Relaxed structures: R-3m Ge4As2Te7(0001) on P42/nmc ZrO2(101)

3 cells of Ge4As2Te7(0001) on 2 of ZrO2(101), with [1-100] along [010]; the film is strained by +1.8% and +0.2% in the plane and −0.7% along its normal. The learned potential PET-MAD placed the film on the substrate, for up to three pairs of terminations. DFT then relaxed up to 6 Å on each side of the interface, with the rest of the substrate held and the rest of the film rigid, and the same atoms of each slab alone.

The interface (6 As, 12 Ge, 56 O, 21 Te and 28 Zr atoms), relaxed in r2SCAN+rVV10:
123
Lattice="-7.1917 0 0 -3.5958 -6.3232 0 0 0 56" pbc="T T F"
O -5.413 -0.567 6.699
O -1.818 -0.567 6.699
O -7.19 -4.065 6.915
O -3.594 -4.065 6.915
Zr -8.994 -5.008 7.528
Zr -5.399 -5.008 7.528
Zr -7.173 -1.747 7.645
Zr -3.577 -1.747 7.645
O -5.387 -2.622 8.217
O -1.791 -2.622 8.217
O -7.2 -6.211 8.476
O -3.604 -6.211 8.476
O -8.995 -4.787 9.613
O -5.399 -4.787 9.613
O -7.187 -2.025 9.88
O -3.591 -2.025 9.88
Zr -7.19 -6.034 10.527
Zr -3.594 -6.034 10.527
Zr -5.392 -2.908 10.473
Zr -1.796 -2.908 10.473
O -5.393 -0.58 11.1
O -1.797 -0.58 11.1
O -7.193 -4.152 11.379
O -3.597 -4.152 11.379
O -5.394 -2.713 12.563
O -1.798 -2.713 12.563
O -7.192 -6.301 12.857
O -3.596 -6.301 12.857
Zr -7.192 -3.995 13.449
Zr -3.596 -3.995 13.449
Zr -5.394 -0.834 13.449
Zr -1.798 -0.834 13.449
O -8.99 -4.852 14.041
O -5.394 -4.852 14.041
O -7.192 -2.117 14.336
O -3.596 -2.117 14.336
O -5.394 -0.668 15.52
O -1.798 -0.668 15.52
O -7.192 -4.256 15.815
O -3.596 -4.256 15.815
Zr -8.99 -5.112 16.407
Zr -5.394 -5.112 16.407
Zr -7.192 -1.951 16.407
Zr -3.596 -1.951 16.407
O -5.394 -2.807 16.999
O -1.798 -2.807 16.999
O -7.192 -0.072 17.294
O -3.596 -0.072 17.294
O -8.99 -4.946 18.478
O -5.394 -4.946 18.478
O -7.192 -2.211 18.773
O -3.596 -2.211 18.773
Zr -7.192 -6.229 19.365
Zr -3.596 -6.229 19.365
Zr -5.394 -3.067 19.365
Zr -1.798 -3.067 19.365
O -5.394 -0.762 19.957
O -1.798 -0.762 19.957
O -7.192 -4.35 20.252
O -3.596 -4.35 20.252
O -5.394 -2.911 21.434
O -1.851 -2.903 21.44
O -3.6 -0.184 21.728
O -7.163 -0.135 21.72
Zr -7.125 -4.163 22.326
Zr -3.577 -4.187 22.348
Zr -5.391 -1.035 22.333
Zr -1.767 -1.01 22.268
O -5.372 -5.076 22.888
O -8.93 -5.003 22.973
O -7.203 -2.277 23.155
O -3.707 -2.317 23.259
O -1.829 -0.9 24.308
O -5.558 -0.796 24.396
O -7.082 -4.362 24.628
O -3.586 -4.556 24.669
Zr -8.82 -5.207 25.171
Zr -5.321 -5.443 25.291
Zr -7.181 -2.082 25.251
Zr -3.61 -2.095 25.292
O -1.802 -3.088 25.829
O -5.359 -2.907 25.947
O -3.642 -0.169 26.049
O -0.385 -0.37 26.297
Te -9.513 -6.083 28.715
Te -5.975 -4.23 28.681
Te -2.478 -1.912 28.831
As -7.307 -6.014 30.224
As -3.699 -3.936 30.22
As -7.396 -1.77 30.372
Te -4.748 -6.211 32.135
Te -8.357 -4.016 32.114
Te -4.796 -2.012 32.147
Ge -9.662 -6.056 33.801
Ge -6.066 -3.948 33.801
Ge -2.47 -1.84 33.801
Te -7.137 -6.215 35.575
Te -3.541 -4.108 35.575
Te -7.137 -2 35.575
Ge -4.866 -6.075 37.264
Ge -8.462 -3.968 37.264
Ge -4.866 -1.86 37.264
Te -9.53 -6.203 39.013
Te -5.934 -4.096 39.013
Te -2.339 -1.988 39.013
Ge -7.266 -6.079 40.768
Ge -3.67 -3.971 40.768
Ge -7.266 -1.863 40.768
Te -4.73 -6.193 42.477
Te -8.326 -4.085 42.477
Te -4.73 -1.978 42.477
Ge -9.688 -6.087 44.268
Ge -6.092 -3.98 44.268
Ge -2.496 -1.872 44.268
Te -7.14 -6.183 45.921
Te -3.545 -4.075 45.921
Te -7.14 -1.967 45.921
As -4.902 -6.113 47.753
As -8.498 -4.005 47.753
As -4.902 -1.898 47.753
Te -9.522 -6.189 49.273
Te -5.926 -4.081 49.273
Te -2.331 -1.974 49.273

The strained slab of R-3m Ge4As2Te7(0001) alone (6 As, 12 Ge and 21 Te atoms), relaxed in r2SCAN+rVV10:
39
Lattice="-7.1917 0 0 -3.5958 -6.3232 0 0 0 33.6" pbc="T T F"
Te -9.569 -6.207 6.54
Te -5.972 -4.098 6.543
Te -2.377 -1.991 6.538
As -7.3 -6.013 8.049
As -3.702 -3.905 8.049
As -7.301 -1.797 8.048
Te -4.753 -6.224 9.907
Te -8.348 -4.117 9.907
Te -4.752 -2.01 9.907
Ge -9.644 -6.087 11.576
Ge -6.048 -3.979 11.576
Ge -2.452 -1.872 11.576
Te -7.119 -6.247 13.351
Te -3.523 -4.139 13.351
Te -7.119 -2.031 13.351
Ge -4.848 -6.107 15.039
Ge -8.444 -3.999 15.039
Ge -4.848 -1.891 15.039
Te -9.513 -6.234 16.788
Te -5.917 -4.127 16.788
Te -2.321 -2.019 16.788
Ge -7.248 -6.11 18.544
Ge -3.653 -4.002 18.544
Ge -7.248 -1.894 18.544
Te -4.713 -6.224 20.252
Te -8.309 -4.116 20.252
Te -4.713 -2.009 20.252
Ge -9.67 -6.119 22.043
Ge -6.074 -4.011 22.043
Ge -2.478 -1.903 22.043
Te -7.123 -6.214 23.696
Te -3.527 -4.106 23.696
Te -7.123 -1.998 23.696
As -4.885 -6.144 25.529
As -8.48 -4.037 25.529
As -4.885 -1.929 25.529
Te -9.505 -6.22 27.048
Te -5.909 -4.113 27.048
Te -2.313 -2.005 27.048
